Relaxed structures: P-3m1 Zr5Te6(10-11) on P4/mbm V3B2(100)

1 cell of Zr5Te6(10-11) on 8 of V3B2(100), with [1-210] along [010]; the film is strained by −3.2% and −3.4% in the plane and +2.2% along its normal. The learned potential PET-MAD placed the film on the substrate, for up to three pairs of terminations. DFT then relaxed up to 6 Å on each side of the interface, with the rest of the substrate held and the rest of the film rigid, and the same atoms of each slab alone.

The interface (64 B, 36 Te, 96 V and 30 Zr atoms), relaxed in r2SCAN+rVV10:
226
Lattice="0 11.3961 0 -12.0101 -5.6981 0 0 0 38.4" pbc="T T F"
V -10.508 -4.811 7.375
V -10.508 0.887 7.375
V -7.506 0.887 7.375
V -4.503 0.887 7.375
V -1.501 0.887 7.375
V -7.506 6.585 7.375
V -4.503 6.585 7.375
V -1.501 6.585 7.375
B -9.008 -0.566 7.745
B -6.005 -0.566 7.745
B -3.003 -0.566 7.745
B -9.008 5.132 7.745
B -6.005 5.132 7.745
B -3.003 5.132 7.745
B 0 5.132 7.745
B 0 10.83 7.745
V -12.009 -2.822 8.129
V -9.006 -2.822 8.129
V -6.004 -2.822 8.129
V -12.009 2.876 8.129
V -9.006 2.876 8.129
V -6.004 2.876 8.129
V -3.001 2.876 8.129
V -3.001 8.574 8.129
B -9.007 0.696 8.922
B -6.005 0.696 8.922
B -3.002 0.696 8.922
B 0.001 0.696 8.922
B -9.007 6.394 8.922
B -6.005 6.394 8.922
B -3.002 6.394 8.922
B 0.001 6.394 8.922
V -10.508 -1.007 9.29
V -7.506 -1.007 9.29
V -4.503 -1.007 9.29
V -10.508 4.691 9.29
V -7.506 4.691 9.29
V -4.503 4.691 9.29
V -1.501 4.691 9.29
V -1.501 10.389 9.29
V -10.508 -3.842 10.079
V -10.508 1.856 10.079
V -7.505 1.856 10.079
V -4.503 1.856 10.079
V -1.5 1.856 10.079
V -7.505 7.554 10.079
V -4.503 7.554 10.079
V -1.5 7.554 10.079
B -9.008 -2.217 10.439
B -6.005 -2.217 10.439
B -9.008 3.481 10.439
B -6.005 3.481 10.439
B -3.002 3.481 10.439
B 0 3.481 10.439
B -3.002 9.18 10.439
B 0 9.179 10.439
V -9.007 0.006 11.113
V -6.005 0.006 11.113
V -3.002 0.006 11.113
V 0 0.006 11.113
V -9.007 5.705 11.113
V -6.005 5.704 11.113
V -3.002 5.704 11.113
V 0 5.704 11.113
B -9.007 -3.477 11.72
B -9.007 2.221 11.72
B -6.005 2.221 11.72
B -3.002 2.221 11.72
B 0 2.221 11.72
B -6.005 7.919 11.72
B -3.002 7.919 11.72
B 0 7.919 11.72
V -10.508 -1.835 12.101
V -7.506 -1.835 12.101
V -4.503 -1.835 12.101
V -10.508 3.864 12.101
V -7.506 3.864 12.101
V -4.503 3.864 12.101
V -1.501 3.864 12.101
V -1.501 9.562 12.101
V -10.506 -4.679 12.924
V -10.51 1.016 12.935
V -7.508 1.018 12.935
V -4.505 1.017 12.937
V -1.503 1.016 12.93
V -7.504 6.716 12.935
V -4.504 6.713 12.937
V -1.497 6.712 12.932
B -12.003 -0.63 13.314
B -9.005 -0.626 13.319
B -6.006 -0.631 13.323
B -3.005 -0.632 13.315
B -9.01 5.071 13.307
B -6.003 5.068 13.312
B -3.001 5.067 13.315
B -0.003 10.765 13.306
V -12.006 -2.843 13.918
V -9 -2.836 13.929
V -6.005 -2.839 13.949
V -9.021 2.858 13.917
V -6.008 2.857 13.92
V -2.998 2.854 13.931
V -3.004 8.553 13.925
V -0.003 8.558 13.934
B -12.009 0.63 14.584
B -9.014 0.634 14.594
B -6.01 0.634 14.591
B -2.998 0.627 14.581
B -0.003 0.631 14.565
B -8.998 6.331 14.572
B -6.008 6.324 14.595
B -3.001 6.326 14.582
V -10.525 4.71 14.944
V -7.51 4.699 14.937
V -10.501 -0.999 14.963
V -7.505 -0.992 14.964
V -4.506 -0.993 14.967
V -4.498 4.687 14.962
V -1.488 4.695 14.954
V -1.5 10.394 14.953
V -10.5 -3.868 15.715
V -1.487 1.818 15.748
V -1.482 7.564 15.743
V -10.543 1.842 15.771
V -7.522 1.843 15.754
V -4.49 1.832 15.761
V -7.49 7.54 15.773
V -4.516 7.521 15.767
B -11.991 -2.197 16.103
B -9.012 -2.166 16.123
B -9.066 3.528 16.081
B -6.02 3.519 16.096
B -2.962 3.492 16.127
B -3.015 9.225 16.095
B -6.005 -2.188 16.192
B -0.015 9.223 16.159
V -11.945 0.003 16.825
V -3.008 0.022 16.849
V -11.968 5.679 16.824
V -9.084 5.74 16.839
V -2.968 5.688 16.837
V -9.047 0.052 16.891
V -6.003 0.074 16.863
V -5.991 5.697 16.852
B -2.989 7.947 17.227
B -11.995 -3.477 17.261
B -8.988 -3.442 17.293
B -9.029 2.275 17.273
B -6.051 2.268 17.288
B -2.897 2.235 17.374
B -6.007 7.912 17.45
B -0.038 8 17.445
V -7.617 3.917 17.593
V -10.515 -2.011 17.75
V -4.433 -1.892 17.735
V -7.556 -1.815 17.723
V -4.472 3.732 17.658
V -1.435 3.807 17.687
V -1.573 9.576 17.725
V -10.505 3.815 17.762
Zr -4.259 6.823 18.93
Zr -1.137 1.164 18.972
Zr -7.577 1.635 19.02
Te -1.371 6.124 18.99
Zr -7.698 7.01 19.005
Te -5.986 -0.61 19.445
Te -6.086 4.622 19.535
Te -9.542 -0.427 19.583
Zr -0.284 8.544 20.197
Te -9.555 3.534 20.413
Te -3.128 9.241 20.361
Te -10.405 -3.951 20.498
Te -3.382 1.58 20.655
Zr -0.062 4.612 20.971
Te -3.221 5.342 21.53
Zr -5.075 3.238 22.021
Zr -4.87 7.593 22.036
Zr -4.933 -0.387 22.087
Zr -9.97 1.023 22.058
Te -0.54 10.95 22.174
Te -6.942 5.484 22.491
Te -7.105 -2.259 22.602
Te -7.172 1.504 22.627
Zr -9.886 -2.45 22.885
Zr -9.734 5.413 22.853
Te -0.566 7.136 22.927
Te -0.708 3.434 23.448
Zr -2.598 9.332 23.445
Zr -2.591 1.224 23.454
Te -4.175 3.46 24.666
Te -4.157 7.189 24.746
Te -9.604 -0.352 24.823
Zr -7.058 3.767 24.821
Te -4.498 -0.334 24.855
Zr -7.041 6.935 24.857
Te -9.896 -4.216 25.057
Te -9.915 3.529 25.056
Zr -11.477 -2.042 26.126
Zr -11.464 1.357 26.109
Te -1.43 1.426 26.278
Te -1.39 9.276 26.306
Te -7.05 -2.117 26.614
Te -7.124 1.519 26.743
Zr -4.524 5.295 26.861
Te -1.662 5.415 26.861
Zr -4.233 1.708 26.972
Zr -4.198 9.038 26.985
Te -7.318 5.377 27.313
Zr -9.079 -3.712 27.74
Zr -9.072 -0.41 27.807
Zr -9.161 3.126 27.893
Te -10.898 5.539 28.446
Zr -1.938 3.099 28.455
Zr -1.76 -0.431 28.571
Zr -1.824 7.815 28.701
Te -11.143 -2.312 29.048
Te -11.097 1.299 29.027
Te -4.542 -0.304 29.145
Te -4.555 7.185 29.231
Te -4.592 3.475 29.3
Zr -6.674 -2.212 29.359
Zr -6.802 1.463 29.522
Zr -11.057 3.688 30.409
Te -8.28 3.554 30.779
Te -8.285 -0.539 30.899
Te -1.758 9.447 31.147

The strained slab of P-3m1 Zr5Te6(10-11) alone (36 Te and 30 Zr atoms), relaxed in r2SCAN+rVV10:
66
Lattice="0 11.3961 0 -12.0101 -5.6981 0 0 0 25.92" pbc="T T F"
Te -0.372 6.941 6.669
Te -5.801 -0.121 6.934
Te -5.823 7.251 7.023
Zr -3.067 7.048 7.409
Zr -7.36 -2.053 8.295
Te -9.534 -4.115 8.523
Zr -7.49 1.467 8.462
Te -9.551 3.528 8.563
Te -9.648 -0.37 8.709
Te -3.015 1.664 8.709
Te -3.039 9.462 8.768
Zr -0.306 8.621 9.119
Zr -0.43 5.505 9.245
Zr -0.196 1.904 9.36
Te -3.311 5.232 9.401
Zr -5.025 7.67 9.905
Zr -5.085 -0.259 10.003
Zr -5.077 3.01 10.077
Te -6.83 5.363 10.503
Zr -9.992 1.708 10.817
Zr -9.959 -2.373 10.854
Zr -9.671 5.44 10.916
Te -0.481 11 10.911
Te -7.054 -2.156 11.069
Te -7.119 1.444 11.214
Te -0.729 3.613 11.523
Te -0.76 7.172 11.532
Zr -2.683 1.356 11.602
Zr -2.713 9.391 11.668
Te -4.209 3.525 12.776
Te -4.215 7.201 12.767
Te -9.62 -0.323 12.947
Zr -7.074 3.797 12.944
Te -4.513 -0.304 12.979
Zr -7.057 6.965 12.981
Te -9.912 -4.186 13.18
Te -9.931 3.558 13.18
Zr -11.493 -2.013 14.249
Zr -11.48 1.386 14.233
Te -1.445 1.455 14.402
Te -1.406 9.305 14.43
Te -7.066 -2.088 14.738
Te -7.14 1.549 14.867
Zr -4.54 5.324 14.985
Te -1.678 5.444 14.985
Zr -4.249 1.738 15.096
Zr -4.214 9.067 15.109
Te -7.334 5.407 15.437
Zr -9.095 -3.683 15.864
Zr -9.088 -0.381 15.931
Zr -9.177 3.155 16.017
Zr -1.954 3.128 16.579
Te -10.913 5.568 16.57
Zr -1.776 -0.402 16.695
Zr -1.84 7.844 16.824
Te -11.159 -2.283 17.172
Te -11.113 1.329 17.151
Te -4.558 -0.275 17.269
Te -4.608 3.504 17.424
Te -4.571 7.214 17.355
Zr -6.69 -2.183 17.483
Zr -6.818 1.492 17.646
Zr -11.073 3.717 18.533
Te -8.296 3.583 18.902
Te -8.301 -0.51 19.023
Te -1.774 9.477 19.271

The interface (64 B, 36 Te, 96 V and 30 Zr atoms), relaxed in r2SCAN+rVV10:
226
Lattice="0 11.3961 0 -12.0101 -5.6981 0 0 0 38.4" pbc="T T F"
B -9.008 -3.426 7.379
B -9.008 2.272 7.379
B -6.005 2.272 7.379
B -3.003 2.272 7.379
B 0 2.272 7.379
B -6.005 7.971 7.379
B -3.003 7.97 7.379
B 0 7.971 7.379
V -10.51 -1.947 7.604
V -7.507 -1.947 7.604
V -4.505 -1.947 7.604
V -10.51 3.751 7.604
V -7.507 3.751 7.604
V -4.505 3.751 7.604
V -1.502 3.751 7.604
V -1.502 9.449 7.604
V -10.51 -4.715 8.299
V -10.51 0.983 8.299
V -7.508 0.983 8.299
V -4.505 0.983 8.299
V -1.503 0.983 8.299
V -7.508 6.681 8.299
V -4.505 6.681 8.299
V -1.503 6.681 8.299
B -9.007 -0.68 8.72
B -6.004 -0.68 8.72
B -3.002 -0.68 8.72
B -9.007 5.019 8.72
B -6.004 5.018 8.72
B -3.002 5.018 8.72
B 0.001 5.018 8.72
B 0.001 10.717 8.72
V -9.007 -2.85 9.413
V -9.007 2.848 9.413
V -6.005 2.848 9.413
V -3.002 2.848 9.413
V 0.001 2.848 9.413
V -6.005 8.546 9.413
V -3.002 8.546 9.413
V 0.001 8.546 9.413
B -9.008 0.637 9.948
B -6.006 0.637 9.948
B -3.003 0.637 9.948
B -0.001 0.637 9.948
B -9.008 6.335 9.948
B -6.006 6.335 9.948
B -3.003 6.335 9.948
B -0.001 6.335 9.948
V -10.508 -0.999 10.396
V -7.506 -0.999 10.396
V -4.503 -0.999 10.396
V -10.508 4.699 10.396
V -7.506 4.699 10.396
V -4.503 4.699 10.396
V -1.501 4.699 10.396
V -1.501 10.397 10.396
V -10.509 -3.871 11.193
V -10.509 1.827 11.193
V -7.506 1.827 11.193
V -4.504 1.827 11.193
V -1.501 1.827 11.193
V -7.506 7.525 11.193
V -4.504 7.525 11.193
V -1.501 7.525 11.193
B -9.007 -2.211 11.583
B -6.005 -2.211 11.583
B -9.007 3.487 11.583
B -6.005 3.487 11.583
B -3.002 3.487 11.583
B 0 3.487 11.583
B -3.002 9.185 11.583
B 0 9.185 11.583
V -9.007 0.005 12.202
V -6.005 0.004 12.202
V -3.002 0.004 12.202
V 0 0.004 12.202
V -9.007 5.702 12.202
V -6.005 5.702 12.202
V -3.002 5.702 12.202
V 0 5.703 12.202
B -12.009 2.215 12.827
B -9 2.216 12.833
B -6.006 2.218 12.847
B -3.005 2.217 12.845
B -0.003 2.214 12.835
B -6.005 7.912 12.844
B -3.004 7.915 12.841
B -9.007 -3.482 12.851
V -10.507 -1.837 13.22
V -7.508 -1.836 13.23
V -4.507 -1.834 13.225
V -10.508 3.866 13.214
V -7.506 3.87 13.225
V -4.506 3.865 13.23
V -1.505 3.867 13.219
V -1.5 9.565 13.217
V -10.511 -4.691 14.036
V -10.5 1.001 14.004
V -7.5 1.009 14.024
V -4.508 1.008 14.037
V -1.505 1.013 14.023
V -7.51 6.709 14.034
V -4.501 6.707 14.033
V -1.498 6.709 14.018
B -8.991 -0.646 14.416
B -6.008 -0.637 14.43
B -3.019 -0.632 14.419
B -9.008 5.073 14.428
B -6.008 5.065 14.435
B -3.002 5.066 14.427
B 0.001 5.066 14.403
B -0.001 10.759 14.41
V -12.001 -2.869 15.032
V -12.002 2.811 15.009
V -9.016 2.84 15.025
V -9.014 -2.881 15.086
V -5.987 2.841 15.065
V -3.016 2.84 15.056
V -6.018 8.532 15.057
V -2.987 8.535 15.052
B -12 0.646 15.69
B -9.004 0.631 15.691
B -6.004 0.626 15.71
B -3.008 0.635 15.705
B -0.004 0.623 15.71
B -9.026 6.342 15.731
B -6.009 6.341 15.708
B -2.986 6.35 15.701
V -10.501 -0.968 16.01
V -10.521 4.703 16.04
V -1.488 4.747 16.046
V -1.512 10.395 16.039
V -7.512 -0.995 16.111
V -4.51 -0.993 16.075
V -7.522 4.746 16.079
V -4.498 4.714 16.097
V -10.471 1.813 16.808
V -7.523 1.845 16.782
V -1.48 1.846 16.802
V -7.49 7.536 16.836
V -4.489 7.526 16.822
V -1.466 7.559 16.832
V -10.551 -3.896 16.91
V -4.509 1.782 16.884
B -12.007 -2.112 17.053
B -11.978 3.459 17.064
B -9.01 3.54 17.105
B -2.896 3.517 17.139
B -9.032 -2.173 17.195
B -5.966 -2.19 17.183
B -6.095 3.534 17.157
B -3.042 9.223 17.177
V -11.784 0.063 17.943
V -0.296 11.132 17.924
V -8.985 -0.045 17.965
V -6.139 -0.025 17.967
V -2.955 0.028 17.952
V -9.095 5.773 18.023
V -5.95 5.758 17.971
V -3.008 5.775 17.953
Zr -7.641 3.482 19.002
Te -4.494 3.621 18.969
Zr -1.311 3.661 18.955
Zr -4.519 9.139 19.087
Te -10.281 -2.209 19.238
Te -10.5 4.075 19.506
Zr -11.607 -4.643 20.106
Te -1.383 6.409 20.146
Te -7.013 -1.172 20.336
Te -7.203 6.401 20.286
Te -1.977 10.349 20.279
Zr -4.609 0.91 20.426
Zr -4.255 6.028 20.672
Te -2.082 2.401 21.273
Te -7.092 2.472 21.586
Zr -8.96 -3.187 21.913
Zr -8.871 0.28 21.922
Zr -8.971 4.776 21.858
Te -4.474 8.361 22.253
Te -10.802 2.472 22.419
Te -11.031 -1.292 22.725
Zr -1.803 4.893 22.706
Zr -1.638 8.135 22.722
Zr -1.85 0.145 22.83
Te -11.024 -5.018 22.932
Te -4.596 4.403 23.116
Zr -6.561 6.569 23.348
Zr -6.627 -1.528 23.392
Te -4.641 0.629 23.371
Te -8.141 0.626 24.651
Te -8.111 4.354 24.654
Te -8.447 -3.213 24.835
Zr -11.008 0.888 24.801
Te -1.544 2.467 24.803
Zr -10.991 4.056 24.837
Te -1.855 6.348 25.036
Te -1.835 9.999 25.037
Zr -3.417 0.777 26.106
Zr -3.403 4.176 26.089
Te -5.379 -1.453 26.259
Te -5.339 6.397 26.286
Te -11 -4.997 26.595
Te -11.074 -1.36 26.724
Zr -8.473 2.416 26.841
Te -5.611 2.535 26.841
Zr -8.182 -1.171 26.952
Zr -8.148 6.159 26.965
Te -11.267 2.498 27.294
Zr -1.018 10.503 27.72
Zr -1.012 2.409 27.787
Zr -1.1 5.945 27.874
Zr -5.888 0.22 28.436
Te -2.837 8.358 28.427
Zr -5.709 8.086 28.551
Zr -5.774 4.936 28.681
Te -3.083 0.507 29.029
Te -3.036 4.118 29.007
Te -8.491 -3.183 29.125
Te -8.504 4.306 29.211
Te -8.541 0.596 29.28
Zr -10.623 6.305 29.339
Zr -10.751 -1.416 29.502
Zr -2.997 6.507 30.389
Te -0.22 6.373 30.759
Te -0.225 2.28 30.879
Te -5.708 6.568 31.127

The interface (64 B, 36 Te, 96 V and 30 Zr atoms), relaxed in r2SCAN+rVV10:
226
Lattice="0 11.3961 0 -12.0101 -5.6981 0 0 0 38.4" pbc="T T F"
V -9.007 0.188 7.439
V -6.004 0.188 7.439
V -3.002 0.188 7.439
V 0.001 0.188 7.439
V -9.007 5.886 7.439
V -6.004 5.886 7.439
V -3.002 5.886 7.439
V 0.001 5.886 7.439
B -9.009 -3.472 8.128
B -9.009 2.226 8.128
B -6.007 2.226 8.128
B -3.004 2.226 8.128
B -0.002 2.226 8.128
B -6.007 7.924 8.128
B -3.004 7.924 8.128
B -0.002 7.924 8.128
V -10.51 -1.875 8.408
V -7.508 -1.875 8.408
V -4.505 -1.875 8.408
V -10.51 3.823 8.408
V -7.508 3.823 8.408
V -4.505 3.823 8.408
V -1.502 3.823 8.408
V -1.502 9.521 8.408
V -10.509 -4.735 9.171
V -10.509 0.963 9.171
V -7.507 0.963 9.171
V -4.504 0.963 9.171
V -1.502 0.963 9.171
V -7.507 6.661 9.171
V -4.504 6.661 9.171
V -1.502 6.661 9.171
B -9.008 -0.669 9.538
B -6.006 -0.669 9.538
B -3.003 -0.669 9.538
B -9.008 5.029 9.538
B -6.006 5.029 9.538
B -3.003 5.029 9.538
B -0.001 5.029 9.538
B -0.001 10.727 9.538
V -9.008 -2.841 10.221
V -6.005 -2.841 10.221
V -9.008 2.857 10.221
V -6.005 2.857 10.221
V -3.002 2.857 10.221
V 0 2.857 10.221
V -3.002 8.555 10.221
V 0 8.555 10.221
B -9.008 0.626 10.84
B -6.005 0.626 10.84
B -3.003 0.626 10.84
B 0 0.626 10.84
B -9.008 6.324 10.84
B -6.005 6.324 10.84
B -3.003 6.324 10.84
B 0 6.324 10.84
V -10.508 -1.013 11.23
V -7.506 -1.013 11.23
V -4.503 -1.013 11.23
V -10.508 4.685 11.23
V -7.506 4.685 11.23
V -4.503 4.685 11.23
V -1.501 4.685 11.23
V -1.501 10.383 11.23
V -10.509 -3.864 12.042
V -10.509 1.834 12.042
V -7.506 1.834 12.042
V -4.504 1.834 12.042
V -1.501 1.834 12.042
V -7.506 7.532 12.042
V -4.504 7.532 12.042
V -1.501 7.532 12.042
B -9.008 -2.215 12.419
B -6.006 -2.215 12.419
B -9.008 3.483 12.419
B -6.006 3.483 12.419
B -3.003 3.483 12.419
B -0.001 3.483 12.419
B -3.003 9.182 12.419
B -0.001 9.182 12.419
V -6.009 -0.005 13.041
V -5.998 5.692 13.047
V -9.014 -0.008 13.058
V -2.999 -0.002 13.052
V -9.011 5.693 13.055
V -2.995 5.688 13.068
V -0.003 5.698 13.066
V -0.002 11.39 13.069
B -9.011 -3.478 13.679
B -9.014 2.219 13.675
B -6.009 2.218 13.671
B -2.997 2.225 13.693
B -0.002 2.218 13.682
B -5.998 7.914 13.669
B -2.994 7.915 13.677
B -0.001 7.924 13.701
V -10.513 -1.821 14.075
V -7.507 -1.826 14.061
V -4.498 -1.819 14.068
V -10.51 3.875 14.085
V -7.506 3.883 14.075
V -4.498 3.87 14.075
V -1.504 3.874 14.088
V -1.498 9.576 14.083
V -4.51 1.02 14.849
V -7.503 6.711 14.85
V -10.514 -4.694 14.882
V -10.51 1.014 14.892
V -7.525 1.006 14.863
V -1.496 1.012 14.886
V -4.481 6.699 14.872
V -1.506 6.712 14.907
B -6.006 -0.633 15.249
B -9.013 -0.634 15.301
B -3.011 -0.629 15.264
B -12.008 5.069 15.329
B -9.001 5.063 15.285
B -5.996 5.059 15.267
B -3 5.054 15.336
B -0.008 5.064 15.298
V -11.994 -2.873 15.879
V -9.023 -2.856 15.888
V -8.997 2.83 15.865
V -6.028 2.845 15.862
V -3.006 2.85 15.947
V -5.978 8.547 15.857
V -3.008 8.525 15.868
V -12.003 2.871 15.955
B -6.031 0.667 16.409
B -5.971 6.359 16.417
B -3.017 0.64 16.49
B -9.021 6.354 16.498
B -0.004 6.386 16.473
B -11.996 -5.058 16.625
B -9.003 0.65 16.583
B -2.998 6.341 16.621
V -10.519 -1.014 16.919
V -7.496 -1.025 16.893
V -4.506 -0.961 16.885
V -10.468 4.717 16.932
V -7.494 4.741 16.909
V -1.561 10.428 16.922
V -4.519 4.673 16.957
V -1.492 4.67 16.956
V -4.53 1.781 17.618
V -7.495 7.505 17.558
V -1.554 1.801 17.664
V -10.515 1.932 17.719
V -7.447 1.867 17.699
V -4.52 7.59 17.68
V -10.47 -3.849 17.75
V -1.489 7.651 17.752
B -6.032 -2.305 17.942
B -5.966 3.369 17.947
B -8.941 3.524 17.887
B -3.052 9.238 17.902
B -8.957 -2.237 17.997
B -0.005 3.284 17.956
B -11.999 3.557 18.132
B -3.027 3.411 18.213
Te -5.98 -0.189 19.14
Zr -9.003 0.012 19.054
Zr -2.997 5.715 19.148
Te -0.016 5.66 19.072
Te -6.024 5.891 19.199
Zr -0.226 -0.105 19.303
Zr -7.492 -2.679 19.945
Zr -4.699 3.131 19.996
Zr -1.258 3.214 20.019
Te -9.037 2.73 20.143
Te -9.541 6.42 20.208
Te -2.915 8.502 20.23
Te -2.865 0.798 20.531
Zr -11.939 2.494 20.454
Te -9.738 -1.285 21.312
Zr -4.761 6.808 21.741
Te -2.961 4.623 21.816
Zr -4.656 -1.218 21.897
Te -0.196 10.351 22.334
Te -6.539 4.541 22.362
Te -6.439 1.012 22.463
Zr -9.366 4.439 22.605
Zr -9.632 -3.618 22.691
Zr -9.291 1.149 22.692
Te -6.788 -2.946 22.852
Te -0.199 6.501 22.981
Te -0.366 2.696 23.211
Zr -2.303 0.513 23.429
Zr -2.26 8.551 23.368
Te -3.905 2.667 24.575
Te -3.856 6.426 24.62
Te -9.272 -1.18 24.735
Zr -6.726 2.94 24.732
Te -4.165 -1.161 24.766
Zr -6.709 6.108 24.768
Te -9.583 2.702 24.968
Te -9.563 6.353 24.968
Zr -11.145 -2.869 26.037
Zr -11.132 0.529 26.02
Te -1.097 0.598 26.19
Te -1.057 8.448 26.217
Te -6.718 -2.945 26.526
Te -6.792 0.692 26.655
Zr -4.192 4.468 26.773
Te -1.329 4.587 26.772
Zr -3.9 0.881 26.884
Zr -3.866 8.211 26.896
Te -6.985 4.55 27.225
Zr -8.74 -1.237 27.718
Zr -8.747 6.857 27.651
Zr -8.828 2.299 27.805
Zr -1.606 2.271 28.367
Te -10.565 4.712 28.358
Zr -1.427 10.138 28.483
Zr -1.492 6.988 28.612
Te -10.764 0.472 28.938
Te -10.811 -3.139 28.96
Te -4.209 -1.132 29.056
Te -4.222 6.357 29.142
Te -4.26 2.648 29.211
Zr -6.341 8.357 29.27
Zr -6.47 0.636 29.434
Zr -10.725 2.86 30.32
Te -7.948 2.727 30.69
Te -7.953 -1.366 30.81
Te -1.426 8.62 31.058
